Relaxed surfaces of BeSi3Pt6Ir2 (Cmmm)

Miller indices refer to the conventional cell with roughly a = 7.9 Å, b = 11.2 Å, c = 4.0 Å. A slab's termination, or an adsorbate's site, needn't be the most stable one. Unless it was free, the lattice is the bulk crystal's, which may come from another functional.

A (110) slab (2 Be, 4 Ir, 12 Pt and 6 Si atoms), relaxed in r2SCAN with the first 12 atoms held:
24
Lattice="3.9786 0 0 0 6.8639 0 0 0 25.6395" pbc="T T F"
Pt 0 6.788 10.449
Pt 1.989 3.423 10.451
Si 1.989 1.107 11.235
Be 0 4.539 11.235
Pt 0 2.289 12.021
Pt 1.989 5.655 12.02
Pt 0 4.561 13.618
Ir 1.989 1.116 13.654
Si 0 2.269 14.464
Si 1.989 5.701 14.464
Ir 1.989 3.423 15.275
Pt 0 6.841 15.311
Pt 0 2.261 7.281
Ir 1.989 5.622 7.285
Si 0 6.801 7.944
Si 1.989 3.371 8.02
Ir 1.989 1.073 8.821
Pt 0 4.534 8.889
Pt 0 2.233 16.904
Pt 1.989 5.766 16.913
Si 1.989 3.441 17.708
Be 0 6.851 17.721
Pt 1.989 1.14 18.421
Pt 0 4.588 18.41

A (010) slab (4 Be, 8 Ir, 24 Pt and 12 Si atoms), relaxed in r2SCAN:
48
Lattice="7.8935 0 0 0 7.9572 0 0 0 25.5516" pbc="T T F"
Si 1.989 1.989 7.513
Si 5.904 5.968 7.513
Pt 5.953 0.068 8.598
Ir 4.006 1.989 8.641
Pt 7.833 1.989 8.613
Pt 5.953 3.911 8.598
Pt 1.94 4.046 8.598
Pt 0.061 5.968 8.613
Ir 3.888 5.968 8.641
Pt 1.94 7.889 8.598
Be 0 0 9.92
Be 0 3.979 9.92
Si 3.947 0 9.969
Si 3.947 3.979 9.969
Pt 7.891 1.989 11.337
Pt 0.002 5.968 11.337
Pt 1.933 0.002 11.372
Ir 3.938 1.989 11.403
Pt 1.933 3.977 11.372
Pt 5.96 3.98 11.372
Ir 3.955 5.968 11.403
Pt 5.96 7.955 11.372
Si 1.969 1.989 12.775
Si 5.916 1.989 12.777
Si 1.978 5.968 12.777
Si 5.925 5.968 12.775
Ir 7.885 1.989 14.149
Ir 0.008 5.968 14.149
Pt 5.88 0.002 14.18
Pt 3.944 1.989 14.215
Pt 2.014 3.98 14.18
Pt 5.88 3.977 14.18
Pt 3.949 5.968 14.215
Pt 2.014 7.955 14.18
Si 0 0 15.582
Be 3.947 0 15.631
Si 0 3.979 15.582
Be 3.947 3.979 15.631
Ir 0.059 1.989 16.91
Pt 3.886 1.989 16.939
Pt 4.008 5.968 16.939
Ir 7.835 5.968 16.91
Pt 2.006 0.068 16.954
Pt 2.006 3.911 16.954
Pt 5.887 4.046 16.954
Pt 5.887 7.889 16.954
Si 5.936 1.989 18.038
Si 1.957 5.968 18.038

A (001) slab (3 Be, 6 Ir, 18 Pt and 9 Si atoms), relaxed in r2SCAN with the first 12 atoms held:
36
Lattice="6.8639 0 0 -2.3252 6.4581 0 0 0 24.2665" pbc="T T F"
Si 3.432 0 11.139
Pt 5.748 0.784 11.139
Ir 3.423 2.418 11.139
Si -1.163 3.229 11.139
Ir 1.116 4.04 11.139
Pt -1.209 5.674 11.139
Be 0 0 13.128
Pt 2.249 0.786 13.128
Pt -0.023 2.383 13.128
Si 2.269 3.229 13.128
Pt 4.561 4.075 13.128
Pt 2.289 5.672 13.128
Si 3.432 0 7.129
Si -1.163 3.229 7.129
Pt 5.733 0.795 7.215
Ir 3.385 2.445 7.191
Ir 1.153 4.013 7.191
Pt -1.195 5.664 7.215
Be 0 0 9.16
Pt 2.256 0.787 9.161
Pt -0.023 2.389 9.161
Si 2.269 3.229 9.163
Pt 4.562 4.069 9.161
Pt 2.283 5.671 9.161
Si 3.432 0 15.139
Pt 5.743 0.788 15.099
Ir 3.434 2.411 15.089
Si -1.163 3.229 15.139
Ir 1.105 4.047 15.089
Pt -1.204 5.67 15.099
Be 0 0 17.005
Si 2.269 3.229 17.033
Pt 2.26 0.803 17.084
Pt -0.01 2.399 17.084
Pt 4.549 4.059 17.084
Pt 2.279 5.655 17.084

A (100) slab (3 Be, 6 Ir, 18 Pt and 9 Si atoms), relaxed in r2SCAN with the first 12 atoms held:
36
Lattice="3.9786 0 0 0 11.2316 0 0 0 24.2237" pbc="T T F"
Si 0 0 11.107
Ir 1.989 1.41 11.107
Pt 1.989 4.252 11.107
Be 0 5.616 11.107
Pt 1.989 6.98 11.107
Ir 1.989 9.821 11.107
Pt 0 4.227 13.043
Pt 0 7.004 13.043
Pt 0 1.388 13.117
Si 1.989 2.808 13.08
Si 1.989 8.424 13.08
Pt 0 9.843 13.117
Si 0 5.616 7.144
Be 0 0 7.212
Pt 1.989 1.402 7.184
Ir 1.989 4.181 7.208
Ir 1.989 7.05 7.208
Pt 1.989 9.829 7.184
Pt 0 1.399 9.108
Si 1.989 2.826 9.14
Si 1.989 8.405 9.14
Pt 0 9.833 9.108
Pt 0 4.238 9.188
Pt 0 6.993 9.188
Pt 1.989 1.354 15.037
Ir 1.989 4.21 15.034
Ir 1.989 7.021 15.034
Pt 1.989 9.878 15.037
Be 0 0 15.08
Si 0 5.616 15.064
Pt 0 1.368 16.99
Si 1.989 2.782 16.99
Pt 0 4.168 17.009
Pt 0 7.064 17.009
Si 1.989 8.449 16.99
Pt 0 9.863 16.99

A (021) slab (4 Be, 8 Ir, 24 Pt and 12 Si atoms), relaxed in r2SCAN:
48
Lattice="7.8935 0 0 -3.9467 6.8823 0 0 0 25.7288" pbc="T T F"
Ir 0 0.006 7.285
Pt 3.947 0.06 7.271
Pt 2.027 3.396 7.283
Pt 5.866 3.396 7.283
Si -1.98 5.714 7.92
Si 1.98 5.714 7.92
Si 0 2.299 8.005
Be 3.947 2.303 8.09
Pt 2.005 1.143 8.836
Pt 5.889 1.143 8.836
Ir 0 4.6 8.785
Pt 3.947 4.561 8.859
Ir 0 2.295 10.448
Pt 3.947 2.329 10.446
Pt -2.006 5.713 10.432
Pt 2.006 5.713 10.432
Si 0 4.593 11.229
Si 1.969 1.136 11.251
Si 5.925 1.136 11.251
Be 3.947 4.595 11.252
Pt 2.007 3.453 12.049
Pt 5.887 3.453 12.049
Ir 3.947 0.001 12.053
Pt 3.947 6.844 12.073
Pt 1.94 1.129 13.68
Pt 5.953 1.129 13.68
Ir 0 4.581 13.676
Pt 3.947 4.62 13.656
Si 1.978 3.447 14.478
Si 5.915 3.447 14.478
Si 0 6.871 14.499
Be 3.947 6.87 14.477
Pt 0 2.253 15.282
Ir 3.947 2.288 15.281
Pt -2.006 5.751 15.297
Pt 2.006 5.751 15.297
Pt 0 0.021 16.87
Pt -1.942 3.44 16.893
Pt 1.942 3.44 16.893
Ir 0 6.865 16.944
Be 0 2.279 17.638
Si 3.947 2.283 17.724
Si -1.98 5.75 17.809
Si 1.98 5.75 17.809
Pt 1.92 1.186 18.446
Pt 5.974 1.186 18.446
Ir 3.947 4.576 18.444
Pt 0 4.523 18.458

A (241) slab (6 Be, 12 Ir, 36 Pt and 18 Si atoms), relaxed in r2SCAN:
72
Lattice="7.9337 0 0 0.0637 11.208 0 0 0 24.2958" pbc="T T F"
Pt 0.021 1.303 7.247
Ir 4.015 1.328 7.232
Si 2.007 2.7 7.184
Si 6.007 2.775 7.225
Pt 3.994 4.13 7.223
Ir 0.063 4.153 7.237
Pt 0.056 6.964 7.199
Pt 4.045 6.984 7.215
Si 2.042 8.342 7.201
Pt 0.083 9.783 7.244
Pt 4.044 9.763 7.192
Be 6.036 8.409 7.264
Pt 6.001 6.985 9.146
Pt 5.997 1.34 9.212
Pt 1.988 1.352 9.223
Pt 2.022 4.118 9.227
Ir 6.004 4.169 9.204
Si 4.019 5.534 9.17
Si 0.057 5.564 9.167
Ir 2.058 6.945 9.184
Pt 2.018 9.791 9.189
Pt 6.065 9.784 9.152
Be 0.084 11.197 9.179
Si 4.046 11.158 9.159
Pt 0.051 1.368 11.146
Si 6.011 8.369 11.14
Pt 0.061 9.805 11.144
Ir 4.041 9.775 11.144
Pt 3.955 1.386 11.158
Be 2.013 2.767 11.158
Si 5.977 2.768 11.162
Pt 0.067 4.149 11.176
Pt 3.974 4.169 11.185
Pt 4.028 6.939 11.179
Ir 0.051 6.972 11.157
Si 2.047 8.371 11.154
Pt 1.991 1.411 13.116
Ir 5.968 1.378 13.139
Pt 2.045 4.181 13.11
Pt 5.952 4.2 13.119
Si 0.042 5.581 13.134
Be 4.006 5.582 13.138
Pt 2.063 6.964 13.138
Pt 5.968 6.982 13.15
Si 4.035 11.187 13.142
Ir 2.041 9.783 13.151
Pt 6.022 9.753 13.152
Si 0.072 11.189 13.155
Pt 0.017 1.365 15.15
Ir 3.96 1.404 15.112
Si 2 2.816 15.125
Si 5.961 2.786 15.129
Pt 3.996 4.231 15.069
Ir 7.948 4.18 15.092
Pt 4.03 6.998 15.073
Pt 7.955 7.01 15.084
Si 2.036 8.399 15.137
Be 5.998 8.361 15.117
Pt 4.064 9.767 15.107
Pt 7.951 9.773 15.144
Pt 5.997 7.047 17.049
Be 7.98 11.149 17.032
Si 3.976 0.008 17.094
Pt 1.974 1.366 17.081
Pt 5.962 1.386 17.097
Pt 2.024 4.219 17.073
Ir 5.955 4.197 17.059
Si 4.012 5.649 17.112
Si 7.945 5.574 17.071
Ir 2.003 7.021 17.063
Pt 2.038 9.794 17.104
Pt 5.999 9.774 17.052

A (131) slab (4 Be, 8 Ir, 24 Pt and 12 Si atoms), relaxed in r2SCAN with the first 20 atoms held:
48
Lattice="7.9337 0 0 -1.9316 8.6259 0 0 0 24.0074" pbc="T T F"
Be 2.012 4.062 10.087
Si 5.979 4.062 10.087
Pt 0.066 5.398 10.41
Pt 3.975 5.419 10.436
Pt 4.026 8.12 11.076
Ir 0.048 8.152 11.057
Si 0.008 0.89 11.375
Si 3.975 0.89 11.375
Pt 1.992 2.286 11.675
Ir 5.971 2.255 11.693
Pt 2.044 4.987 12.314
Pt 5.953 5.008 12.34
Si 0.04 6.344 12.664
Be 4.007 6.344 12.664
Pt 2.061 7.68 12.987
Pt 5.97 7.701 13.014
Ir 3.975 1.808 13.635
Pt 0.019 1.776 13.653
Si 2.003 3.172 13.952
Si 5.97 3.172 13.952
Pt 1.951 0.526 7.32
Pt 6.007 0.509 7.293
Si 3.984 1.75 7.557
Be 0.015 1.819 7.628
Pt 2.016 3.209 7.922
Pt 5.978 3.198 7.853
Pt 2.023 5.817 8.496
Ir 6.011 5.841 8.505
Si 4.016 7.176 8.716
Si 0.061 7.239 8.782
Ir 2.064 8.553 9.14
Pt 5.988 8.582 9.131
Pt 0.053 2.715 9.757
Pt 3.96 2.723 9.789
Ir 0.022 4.53 14.236
Pt 3.991 4.579 14.225
Pt 0.026 7.316 14.894
Pt 4.03 7.301 14.878
Be 5.979 8.589 15.218
Si 3.987 0.017 15.317
Pt 1.964 1.342 15.543
Pt 5.979 1.372 15.573
Ir 5.956 4.053 16.14
Pt 2.022 4.059 16.157
Si 0.019 5.42 16.474
Si 4.006 5.472 16.523
Ir 2.009 6.747 16.748
Pt 5.995 6.786 16.727

A (111) slab (4 Be, 8 Ir, 24 Pt and 12 Si atoms), relaxed in r2SCAN with the first 20 atoms held:
48
Lattice="6.8639 0 0 2.3252 7.5853 0 0 0 27.837" pbc="T T F"
Pt 5.748 0.376 11.37
Pt 6.886 4.115 11.403
Pt 4.614 2.756 12.24
Ir 5.748 6.57 12.227
Be 6.864 2.087 12.652
Si 8.027 5.879 12.652
Pt 2.249 1.418 13.065
Ir 3.441 5.189 13.078
Pt 6.841 0.058 13.902
Pt 7.98 3.798 13.935
Si 3.432 3.13 14.346
Si 4.595 6.923 14.346
Pt 5.748 2.463 14.757
Pt 6.886 6.202 14.79
Ir 3.423 1.071 15.615
Pt 4.614 4.843 15.628
Si 5.701 0.381 16.04
Be 6.864 4.174 16.04
Pt 2.249 3.504 16.452
Ir 3.441 7.276 16.465
Pt 3.417 7.229 7.368
Si 5.68 6.503 7.626
Si 4.686 2.79 7.78
Pt 6.874 2.015 8.04
Pt 8.001 5.936 8.019
Pt 4.511 0.68 8.779
Ir 5.76 4.509 8.841
Si 1.169 3.796 9.159
Be 6.804 0.029 9.324
Ir 3.391 3.126 9.674
Pt 4.561 6.912 9.742
Pt 2.288 5.533 10.519
Pt 1.126 1.735 10.559
Si 3.434 1.051 10.956
Si 4.589 4.832 10.973
Pt 6.83 2.159 17.228
Pt 7.975 5.87 17.272
Si 2.341 1.41 17.674
Si 3.366 5.258 17.974
Pt 4.651 0.701 18.239
Pt 5.726 4.562 18.191
Ir 3.457 3.088 18.988
Pt 4.701 6.986 19.023
Si 5.769 2.517 19.425
Be 6.804 6.259 19.395
Ir 1.105 1.741 19.642
Pt 8.095 4.389 19.593
Pt 8.96 6.984 19.589

A (310) slab (4 Be, 8 Ir, 24 Pt and 12 Si atoms), relaxed in r2SCAN with the first 20 atoms held:
48
Lattice="3.9786 0 0 0 17.3035 0 0 0 23.9676" pbc="T T F"
Si 1.989 4.084 10.081
Be 0 12.736 10.081
Pt 0 5.458 10.441
Pt 1.989 14.064 10.393
Ir 1.989 16.831 11.041
Pt 0 8.162 11.075
Si 0 0.9 11.362
Si 1.989 9.552 11.362
Ir 1.989 2.273 11.684
Pt 0 10.942 11.65
Pt 1.989 5.04 12.332
Pt 0 13.646 12.284
Be 0 6.368 12.643
Si 1.989 15.02 12.643
Pt 1.989 7.696 12.954
Pt 0 16.393 13.003
Pt 0 1.794 13.636
Ir 1.989 10.463 13.603
Si 1.989 3.184 13.924
Si 0 11.836 13.924
Pt 1.989 0.514 7.301
Pt 0 9.199 7.327
Be 0 1.763 7.599
Si 1.989 10.481 7.601
Pt 1.989 3.184 7.879
Pt 0 11.91 7.91
Ir 1.989 5.825 8.491
Pt 0 14.541 8.517
Si 0 7.227 8.722
Si 1.989 15.905 8.77
Pt 0 17.277 9.107
Ir 1.989 8.578 9.15
Pt 0 2.71 9.74
Pt 1.989 11.415 9.798
Pt 0 4.588 14.184
Ir 1.989 13.209 14.216
Pt 0 7.279 14.828
Pt 1.989 16.054 14.88
Be 0 0.015 15.249
Si 1.989 8.63 15.229
Pt 1.989 1.408 15.535
Pt 0 9.983 15.51
Ir 1.989 4.066 16.082
Pt 0 12.737 16.141
Si 1.989 14.155 16.422
Si 0 5.45 16.487
Ir 1.989 6.78 16.714
Pt 0 15.457 16.682

A (221) slab (5 Be, 10 Ir, 30 Pt and 15 Si atoms), relaxed in r2SCAN with the first 22 atoms held:
60
Lattice="6.8639 0 0 2.3252 10.2481 0 0 0 26.8561" pbc="T T F"
Pt 6.841 1.588 11.517
Pt 5.748 4.14 11.53
Pt 4.614 6.674 11.564
Ir 3.441 9.247 11.55
Si 2.269 1.054 12.174
Be 6.864 6.178 12.174
Pt 4.561 0.521 12.832
Ir 3.423 3.11 12.798
Pt 2.249 5.683 12.785
Pt 7.98 8.217 12.819
Si 5.701 2.599 13.428
Si 3.432 7.723 13.428
Pt 6.841 4.677 14.024
Pt 5.748 7.229 14.037
Ir 1.116 2.088 14.058
Pt 4.614 9.763 14.071
Si 2.269 4.144 14.682
Be 6.864 9.268 14.682
Pt 5.655 1.058 15.326
Pt 4.561 3.61 15.339
Ir 3.423 6.199 15.306
Pt 2.249 8.772 15.292
Be 0.327 0.156 7.575
Pt 1.183 2.155 7.845
Pt 4.73 9.716 7.792
Pt 6.841 4.572 7.963
Ir 5.752 7.191 7.996
Si 3.414 1.527 8.431
Si 8.033 6.575 8.442
Pt 2.253 8.669 8.94
Pt 5.699 1.068 8.955
Pt 4.541 3.581 8.978
Ir 3.475 6.149 9.018
Be 6.807 3.078 9.667
Si 4.549 8.234 9.7
Ir 3.46 0.017 10.323
Pt 2.262 2.593 10.312
Pt 8.005 5.117 10.357
Pt 6.907 7.678 10.371
Si 3.453 4.632 10.882
Si 8.057 9.755 10.884
Si 5.686 5.692 15.948
Si 1.08 0.561 15.965
Pt 3.395 0.061 16.518
Pt 2.273 2.592 16.54
Ir 7.955 5.185 16.526
Pt 6.834 7.771 16.489
Be 4.597 2.083 17.178
Si 2.309 7.229 17.16
Pt 6.858 1.646 17.909
Pt 5.693 4.151 17.856
Pt 4.62 6.711 17.871
Ir 3.468 9.255 17.856
Si 1.119 3.694 18.409
Si 5.715 8.78 18.447
Pt 3.414 3.098 18.898
Pt 4.461 0.596 18.992
Pt 2.268 5.666 18.954
Ir 7.925 8.122 18.988
Si 8.93 10.121 19.48

A (201) slab (4 Be, 8 Ir, 24 Pt and 12 Si atoms), relaxed in r2SCAN with the first 20 atoms held:
48
Lattice="7.9337 0 0 -0.0165 7.9336 0 0 0 25.5279" pbc="T T F"
Pt 7.868 5.919 11.337
Pt 5.902 7.88 11.337
Pt 3.946 1.989 11.389
Ir 7.901 1.964 11.363
Pt 1.981 3.95 11.389
Pt 5.89 3.971 11.363
Pt 3.959 5.898 11.363
Ir 1.947 7.905 11.363
Be 3.927 3.935 12.764
Si 7.894 3.935 12.764
Si 3.919 7.902 12.764
Si 7.885 7.902 12.764
Pt 5.873 3.92 14.139
Pt 3.907 5.881 14.139
Pt 3.895 1.972 14.165
Pt 7.919 1.951 14.191
Pt 1.964 3.899 14.165
Ir 7.886 5.906 14.165
Pt 1.935 7.923 14.191
Ir 5.89 7.898 14.165
Si 0.053 3.984 7.412
Be 7.887 7.894 7.551
Pt 7.92 1.946 8.479
Pt 5.856 3.98 8.515
Pt 7.881 5.961 8.548
Pt 2.028 7.922 8.513
Pt 5.86 7.903 8.55
Ir 2.08 3.946 8.572
Pt 3.995 5.952 8.64
Ir 3.93 1.957 8.718
Si 5.962 1.984 9.913
Si 1.966 5.943 9.91
Be 5.926 5.918 9.901
Si 1.922 1.954 9.954
Si 5.886 1.926 15.596
Be 1.955 1.953 15.608
Si 1.913 5.886 15.596
Si 5.898 5.914 15.573
Pt 7.923 1.943 16.879
Ir 5.962 3.914 16.927
Ir 3.901 5.91 16.949
Pt 7.869 5.888 16.932
Pt 3.884 1.925 17
Pt 1.876 3.885 16.986
Pt 1.853 7.914 16.974
Pt 5.947 7.888 17.016
Si 3.973 3.96 18.129
Si 3.874 7.837 18.174

A (130) slab (8 Be, 16 Ir, 48 Pt and 24 Si atoms), relaxed in r2SCAN with the first 40 atoms held:
96
Lattice="7.9572 0 0 0 13.1045 0 0 0 27.9166" pbc="T T F"
Pt 0 0.005 11.395
Pt 3.979 0.005 11.395
Pt 1.989 6.547 11.461
Pt 5.968 6.547 11.461
Pt 0 4.787 12.268
Pt 3.979 4.787 12.268
Ir 1.989 11.302 12.276
Ir 5.968 11.302 12.276
Si 1.989 0.58 12.693
Si 5.968 0.58 12.693
Be 0 7.132 12.693
Be 3.979 7.132 12.693
Ir 1.989 2.962 13.11
Ir 5.968 2.962 13.11
Pt 0 9.477 13.118
Pt 3.979 9.477 13.118
Pt 1.989 7.716 13.925
Pt 5.968 7.716 13.925
Pt 0 1.155 13.991
Pt 3.979 1.155 13.991
Si 0 3.566 14.384
Si 3.979 3.566 14.384
Si 1.989 10.118 14.384
Si 5.968 10.118 14.384
Pt 0 5.977 14.777
Pt 3.979 5.977 14.777
Pt 1.989 12.52 14.843
Pt 5.968 12.52 14.843
Ir 1.989 4.17 15.658
Ir 5.968 4.17 15.658
Pt 0 10.76 15.651
Pt 3.979 10.76 15.651
Be 0 0 16.076
Be 3.979 0 16.076
Si 1.989 6.552 16.076
Si 5.968 6.552 16.076
Pt 0 2.345 16.5
Pt 3.979 2.345 16.5
Ir 1.989 8.934 16.493
Ir 5.968 8.934 16.493
Pt 5.951 8.923 7.324
Pt 4.001 2.323 7.43
Si 3.979 4.693 7.695
Si 5.983 11.262 7.684
Si 0.007 4.846 7.768
Si 1.97 11.407 7.799
Pt 4.005 7.059 8.039
Pt 5.915 0.534 8.054
Pt 2.018 0.611 8.084
Pt 7.952 7.15 8.066
Ir 2.003 5.309 8.846
Pt 3.999 11.887 8.842
Pt 7.929 11.942 8.847
Ir 5.961 5.278 8.854
Be 7.938 1.131 9.257
Si 2.016 7.695 9.251
Be 3.986 1.144 9.364
Si 5.955 7.68 9.353
Pt 0.004 3.442 9.652
Ir 1.99 10.054 9.694
Pt 3.974 3.52 9.812
Ir 5.97 10.089 9.767
Pt 1.963 1.747 10.546
Pt 5.992 1.742 10.534
Pt 0.02 8.302 10.616
Pt 3.964 8.298 10.617
Si 1.958 4.147 10.996
Si 5.999 4.134 10.999
Si 0.006 10.708 10.996
Si 3.974 10.703 11.003
Pt 2.005 0.581 17.249
Pt 5.953 0.583 17.251
Pt 0 7.14 17.349
Pt 3.979 7.109 17.335
Si 3.978 9.617 17.745
Si 6 3.044 17.802
Si 1.956 3.052 17.799
Si -0.001 9.512 17.852
Pt 7.955 11.935 18.129
Pt 3.978 12.025 18.246
Pt 1.936 5.427 18.304
Pt 6.022 5.421 18.298
Pt 3.978 3.775 18.993
Ir 2.003 10.16 19.026
Ir 5.951 10.159 19.026
Pt 7.956 3.421 19.237
Be 3.987 6.062 19.392
Si 1.94 12.534 19.445
Si 6.012 12.538 19.448
Be 7.954 5.746 19.464
Ir 2.452 1.718 19.659
Ir 5.505 1.723 19.674
Pt 1.348 7.687 19.705
Pt 6.597 7.682 19.703
Pt 3.975 8.368 19.753
Pt 0 0.721 20.125

A (001) slab (6 Be, 12 Ir, 36 Pt and 18 Si atoms), relaxed in r2SCAN:
72
Lattice="7.8935 0 0 0 11.2316 0 0 0 26.2558" pbc="T T F"
Si 3.947 0 7.306
Pt 1.942 1.374 7.271
Pt 5.952 1.374 7.271
Pt 1.942 9.858 7.271
Pt 5.952 9.858 7.271
Be 0 0 7.353
Si 1.961 2.883 9.08
Si 5.932 2.883 9.08
Si 1.961 8.349 9.08
Si 5.932 8.349 9.08
Pt 0 1.416 9.206
Ir 3.947 1.464 9.203
Ir 0 4.274 9.185
Pt 3.947 4.269 9.218
Ir 0 6.957 9.185
Pt 3.947 6.963 9.218
Pt 0 9.816 9.206
Ir 3.947 9.767 9.203
Be 0 0 11.133
Si 3.947 0 11.13
Pt 1.937 1.409 11.136
Pt 5.957 1.409 11.136
Pt 1.937 9.823 11.136
Pt 5.957 9.823 11.136
Pt 2 4.226 11.161
Pt 5.894 4.226 11.161
Si 0 5.616 11.182
Be 3.947 5.616 11.182
Pt 2 7.006 11.161
Pt 5.894 7.006 11.161
Pt 0 1.365 13.112
Ir 3.947 1.415 13.106
Si 1.973 2.808 13.128
Si 5.92 2.808 13.128
Ir 0 4.2 13.15
Pt 3.947 4.251 13.144
Ir 0 7.031 13.15
Pt 3.947 6.981 13.144
Si 1.973 8.424 13.128
Si 5.92 8.424 13.128
Ir 3.947 9.816 13.106
Pt 0 9.867 13.112
Be 0 0 15.073
Si 3.947 0 15.074
Pt 1.947 1.39 15.095
Pt 5.947 1.39 15.095
Pt 2.01 4.207 15.12
Pt 5.884 4.207 15.12
Si 0 5.616 15.126
Be 3.947 5.616 15.123
Pt 2.01 7.024 15.12
Pt 5.884 7.024 15.12
Pt 1.947 9.842 15.095
Pt 5.947 9.842 15.095
Pt 0 1.347 17.037
Pt 0 9.884 17.037
Ir 3.947 1.341 17.071
Ir 0 4.152 17.052
Pt 3.947 4.2 17.05
Pt 3.947 7.031 17.05
Ir 0 7.08 17.052
Ir 3.947 9.89 17.071
Si 1.985 2.733 17.176
Si 5.908 2.733 17.176
Si 1.985 8.498 17.176
Si 5.908 8.498 17.176
Si 0 5.616 18.95
Be 3.947 5.616 18.903
Pt 2.005 4.242 18.985
Pt 5.888 4.242 18.985
Pt 2.005 6.989 18.985
Pt 5.888 6.989 18.985
